Relaxed structures: R-3m CdCl2(0001) on R-3m RbPrSe2(10-11)

11 cells of CdCl2(0001) on 4 of RbPrSe2(10-11), with [4-510] along [2-31-1]; the film is strained by +2.0% and −2.0% in the plane and +0.3% along its normal. The learned potential PET-MAD placed the film on the substrate, for up to three pairs of terminations. DFT then relaxed up to 6 Å on each side of the interface, with the rest of the substrate held and the rest of the film rigid, and the same atoms of each slab alone.

The interface (44 Cd, 88 Cl, 20 Pr, 20 Rb and 40 Se atoms), relaxed in r2SCAN+rVV10:
212
Lattice="-6.5667 -8.0227 0 10.9445 -8.0227 0 0 0 56" pbc="T T F"
Rb -0.034 -10.836 7.159
Rb -2.223 -2.813 7.159
Se -2.15 -8.441 8.038
Se 6.606 -8.441 8.038
Se 2.15 -8.507 8.077
Se -0.039 -0.484 8.077
Pr -4.394 -7.002 9.165
Pr 4.362 -7.002 9.165
Pr 0.017 -6.913 9.212
Pr 8.772 -6.913 9.212
Se -2.214 -4.981 10.012
Se 6.541 -4.981 10.012
Se 4.404 -13.073 10.07
Se 2.215 -5.05 10.07
Rb -2.228 -10.504 10.855
Rb 2.233 -10.521 10.87
Rb 6.528 -10.504 10.855
Rb 0.044 -2.498 10.87
Se -4.367 -7.984 11.907
Se -0.009 -7.987 11.915
Se 4.389 -7.984 11.907
Se 8.746 -7.987 11.915
Pr 4.378 -14.124 12.857
Pr -2.189 -6.102 12.857
Pr 2.189 -6.102 12.857
Pr 6.567 -6.102 12.857
Se 2.189 -12.323 13.85
Se 6.567 -12.323 13.85
Se 0 -4.3 13.85
Se 4.378 -4.3 13.85
Rb 0 -9.814 14.729
Rb 4.378 -9.814 14.729
Rb 8.756 -9.814 14.729
Rb 2.189 -1.792 14.729
Se 4.378 -15.329 15.609
Se -2.189 -7.306 15.609
Se 2.189 -7.306 15.609
Se 6.567 -7.306 15.609
Pr 2.189 -13.527 16.601
Pr -4.378 -5.504 16.601
Pr 0 -5.504 16.601
Pr 4.378 -5.504 16.601
Se 0 -11.726 17.594
Se 4.378 -11.726 17.594
Se -2.189 -3.703 17.594
Se 2.189 -3.703 17.594
Rb -2.189 -9.217 18.473
Rb 2.189 -9.217 18.473
Rb 6.567 -9.217 18.473
Rb 0 -1.194 18.473
Se -4.378 -6.709 19.353
Se 0 -6.709 19.353
Se 4.378 -6.709 19.353
Se 8.756 -6.709 19.353
Pr 4.376 -12.949 20.345
Pr -2.186 -4.934 20.344
Pr 6.566 -4.938 20.344
Pr 2.188 -4.922 20.351
Se -2.178 -11.069 21.264
Se 2.178 -11.081 21.267
Se 6.574 -11.072 21.262
Se -0.005 -3.046 21.266
Rb 0.063 -8.553 22.346
Rb -4.419 -8.531 22.337
Rb 4.312 -8.543 22.335
Rb 8.802 -8.553 22.352
Se 4.359 -14.048 23.101
Se -2.154 -6.059 23.148
Se 6.571 -6.074 23.148
Se 2.165 -6.003 23.125
Pr 6.552 -12.157 23.92
Pr 4.362 -4.108 23.933
Pr 2.202 -12.104 23.955
Pr 0.024 -4.031 23.966
Se -0.011 -10.664 25.13
Se 4.398 -10.631 25.096
Se 8.714 -10.65 25.122
Se 2.231 -2.55 25.106
Rb -2.057 -8.155 25.895
Rb 6.499 -8.234 25.878
Cl 5.236 -14.529 28.506
Cl 2.818 -11.663 28.454
Cl 6.642 -10.872 28.487
Cl 0.384 -8.646 28.515
Cl 4.258 -7.925 28.485
Cl -1.941 -5.828 28.521
Cl 1.832 -5.068 28.489
Cl 5.577 -4.401 28.504
Cl -0.527 -2.112 28.529
Cl -3.298 -9.402 28.623
Cl 8.024 -7.217 28.556
Cd 0.752 -10.906 29.811
Cd 4.536 -10.172 29.832
Cd 2.147 -7.239 29.927
Cd -4.01 -5.046 29.936
Cd -0.211 -4.304 29.92
Cd 3.185 -13.771 29.984
Cd 8.352 -9.452 29.96
Cd -5.419 -8.697 29.974
Cd 3.551 -3.628 29.954
Cd -1.606 -7.973 30.132
Cd 5.944 -6.505 30.057
Cl 2.483 -9.447 31.289
Cl 1.098 -13.044 31.386
Cl 4.885 -12.309 31.37
Cl -1.246 -10.229 31.391
Cl 6.258 -8.736 31.36
Cl 10.035 -7.951 31.399
Cl -3.721 -7.214 31.427
Cl 0.111 -6.475 31.415
Cl 3.835 -5.805 31.413
Cl -2.282 -3.626 31.376
Cl 1.503 -2.881 31.393
Cl 3.227 -13.79 34.332
Cl 0.84 -10.873 34.332
Cl 4.62 -10.143 34.332
Cl 8.401 -9.414 34.332
Cl -5.329 -8.685 34.332
Cl -1.548 -7.955 34.332
Cl 2.232 -7.226 34.332
Cl 6.013 -6.497 34.332
Cl -3.936 -5.038 34.332
Cl -0.155 -4.309 34.332
Cl 3.625 -3.579 34.332
Cd 1.16 -13.063 35.774
Cd 4.941 -12.333 35.774
Cd -1.228 -10.145 35.774
Cd 2.553 -9.416 35.774
Cd 6.334 -8.687 35.774
Cd 10.115 -7.957 35.774
Cd -3.616 -7.228 35.774
Cd 0.165 -6.499 35.774
Cd 3.946 -5.769 35.774
Cd -2.223 -3.581 35.774
Cd 1.558 -2.852 35.774
Cl 5.261 -14.523 37.216
Cl 2.874 -11.605 37.216
Cl 6.654 -10.876 37.216
Cl -3.295 -9.417 37.216
Cl 0.486 -8.688 37.216
Cl 4.267 -7.959 37.216
Cl 8.047 -7.229 37.216
Cl -1.902 -5.771 37.216
Cl 1.879 -5.041 37.216
Cl 5.66 -4.312 37.216
Cl -0.509 -2.124 37.216
Cl 1.171 -13.061 40.14
Cl 4.952 -12.332 40.14
Cl -1.217 -10.143 40.14
Cl 2.564 -9.414 40.14
Cl 6.345 -8.685 40.14
Cl 10.126 -7.955 40.14
Cl -3.605 -7.226 40.14
Cl 0.176 -6.497 40.14
Cl 3.957 -5.768 40.14
Cl -2.212 -3.579 40.14
Cl 1.569 -2.85 40.14
Cd 5.273 -14.521 41.583
Cd 2.885 -11.604 41.583
Cd 6.666 -10.875 41.583
Cd -3.284 -9.416 41.583
Cd 0.497 -8.687 41.583
Cd 4.278 -7.957 41.583
Cd 8.059 -7.228 41.583
Cd -1.891 -5.769 41.583
Cd 1.89 -5.04 41.583
Cd 5.671 -4.311 41.583
Cd -0.498 -2.123 41.583
Cl 3.205 -13.793 43.025
Cl 0.817 -10.876 43.025
Cl 4.598 -10.147 43.025
Cl 8.379 -9.417 43.025
Cl -5.351 -8.688 43.025
Cl -1.57 -7.959 43.025
Cl 2.21 -7.229 43.025
Cl 5.991 -6.5 43.025
Cl -3.958 -5.041 43.025
Cl -0.178 -4.312 43.025
Cl 3.603 -3.583 43.025
Cl 5.332 -14.504 45.961
Cl 2.944 -11.586 45.961
Cl 6.724 -10.857 45.961
Cl -3.225 -9.398 45.961
Cl 0.556 -8.669 45.961
Cl 4.337 -7.94 45.961
Cl 8.117 -7.21 45.961
Cl -1.832 -5.752 45.961
Cl 1.949 -5.022 45.961
Cl 5.729 -4.293 45.961
Cl -0.439 -2.105 45.961
Cd 3.268 -13.775 47.4
Cd 0.88 -10.858 47.4
Cd 4.661 -10.129 47.4
Cd 8.442 -9.399 47.4
Cd -5.289 -8.67 47.4
Cd -1.508 -7.941 47.4
Cd 2.273 -7.211 47.4
Cd 6.054 -6.482 47.4
Cd -3.896 -5.023 47.4
Cd -0.115 -4.294 47.4
Cd 3.666 -3.564 47.4
Cl 1.205 -13.047 48.845
Cl 4.986 -12.318 48.845
Cl -1.183 -10.13 48.845
Cl 2.598 -9.4 48.845
Cl 6.379 -8.671 48.845
Cl 10.16 -7.942 48.845
Cl -3.571 -7.212 48.845
Cl 0.21 -6.483 48.845
Cl 3.991 -5.754 48.845
Cl -2.178 -3.566 48.845
Cl 1.603 -2.836 48.845

The strained slab of R-3m CdCl2(0001) alone (44 Cd and 88 Cl atoms), relaxed in r2SCAN+rVV10:
132
Lattice="-6.5667 -8.0227 0 10.9445 -8.0227 0 0 0 33.6" pbc="T T F"
Cl 5.216 -14.549 6.627
Cl 2.828 -11.631 6.626
Cl 6.61 -10.901 6.624
Cl -3.342 -9.442 6.625
Cl 0.439 -8.716 6.625
Cl 4.219 -7.983 6.625
Cl 8 -7.256 6.623
Cl -1.948 -5.795 6.625
Cl 1.832 -5.065 6.622
Cl 5.615 -4.337 6.624
Cl -0.553 -2.151 6.629
Cd 3.154 -13.818 8.069
Cd 0.767 -10.901 8.069
Cd 4.548 -10.172 8.07
Cd 8.329 -9.443 8.069
Cd -5.401 -8.712 8.07
Cd -1.622 -7.983 8.069
Cd 2.158 -7.253 8.069
Cd 5.94 -6.525 8.067
Cd -4.009 -5.066 8.069
Cd -0.228 -4.338 8.069
Cd 3.553 -3.608 8.067
Cl 1.089 -13.091 9.504
Cl 4.873 -12.363 9.508
Cl -1.294 -10.168 9.505
Cl 2.485 -9.443 9.505
Cl 6.266 -8.714 9.503
Cl 10.047 -7.986 9.506
Cl -3.683 -7.254 9.504
Cl 0.095 -6.527 9.507
Cl 3.88 -5.797 9.502
Cl -2.289 -3.609 9.504
Cl 1.49 -2.882 9.503
Cl 3.222 -13.8 12.465
Cl 0.834 -10.883 12.465
Cl 4.615 -10.154 12.465
Cl 8.396 -9.424 12.465
Cl -5.334 -8.695 12.465
Cl -1.554 -7.966 12.465
Cl 2.227 -7.236 12.465
Cl 6.008 -6.507 12.465
Cl -3.942 -5.048 12.465
Cl -0.161 -4.319 12.465
Cl 3.62 -3.59 12.465
Cd 1.155 -13.073 13.907
Cd 4.936 -12.343 13.907
Cd -1.233 -10.155 13.907
Cd 2.548 -9.426 13.907
Cd 6.329 -8.697 13.907
Cd 10.11 -7.967 13.907
Cd -3.621 -7.238 13.907
Cd 0.16 -6.509 13.907
Cd 3.941 -5.779 13.907
Cd -2.228 -3.591 13.907
Cd 1.553 -2.862 13.907
Cl 5.256 -14.533 15.349
Cl 2.868 -11.615 15.349
Cl 6.649 -10.886 15.349
Cl -3.3 -9.427 15.349
Cl 0.481 -8.698 15.349
Cl 4.261 -7.969 15.349
Cl 8.042 -7.239 15.349
Cl -1.907 -5.781 15.349
Cl 1.874 -5.051 15.349
Cl 5.654 -4.322 15.349
Cl -0.514 -2.134 15.349
Cl 1.166 -13.071 18.273
Cl 4.947 -12.342 18.273
Cl -1.222 -10.154 18.273
Cl 2.559 -9.424 18.273
Cl 6.34 -8.695 18.273
Cl 10.121 -7.966 18.273
Cl -3.61 -7.236 18.273
Cl 0.171 -6.507 18.273
Cl 3.952 -5.778 18.273
Cl -2.217 -3.59 18.273
Cl 1.564 -2.86 18.273
Cd 5.268 -14.531 19.716
Cd 2.88 -11.614 19.716
Cd 6.66 -10.885 19.716
Cd -3.289 -9.426 19.716
Cd 0.492 -8.697 19.716
Cd 4.272 -7.967 19.716
Cd 8.053 -7.238 19.716
Cd -1.896 -5.779 19.716
Cd 1.885 -5.05 19.716
Cd 5.665 -4.321 19.716
Cd -0.503 -2.133 19.716
Cl 3.2 -13.803 21.158
Cl 0.812 -10.886 21.158
Cl 4.593 -10.157 21.158
Cl 8.374 -9.427 21.158
Cl -5.357 -8.698 21.158
Cl -1.576 -7.969 21.158
Cl 2.205 -7.239 21.158
Cl 5.986 -6.51 21.158
Cl -3.964 -5.051 21.158
Cl -0.183 -4.322 21.158
Cl 3.598 -3.593 21.158
Cl 5.326 -14.514 24.094
Cl 2.938 -11.597 24.094
Cl 6.719 -10.867 24.094
Cl -3.23 -9.409 24.094
Cl 0.551 -8.679 24.094
Cl 4.331 -7.95 24.094
Cl 8.112 -7.221 24.094
Cl -1.837 -5.762 24.094
Cl 1.943 -5.032 24.094
Cl 5.724 -4.303 24.094
Cl -0.445 -2.115 24.094
Cd 3.263 -13.785 25.533
Cd 0.875 -10.868 25.533
Cd 4.656 -10.139 25.533
Cd 8.437 -9.409 25.533
Cd -5.294 -8.68 25.533
Cd -1.513 -7.951 25.533
Cd 2.268 -7.221 25.533
Cd 6.049 -6.492 25.533
Cd -3.901 -5.033 25.533
Cd -0.12 -4.304 25.533
Cd 3.661 -3.575 25.533
Cl 1.2 -13.057 26.978
Cl 4.981 -12.328 26.978
Cl -1.188 -10.14 26.978
Cl 2.593 -9.411 26.978
Cl 6.374 -8.681 26.978
Cl 10.154 -7.952 26.978
Cl -3.576 -7.223 26.978
Cl 0.205 -6.493 26.978
Cl 3.986 -5.764 26.978
Cl -2.183 -3.576 26.978
Cl 1.598 -2.846 26.978
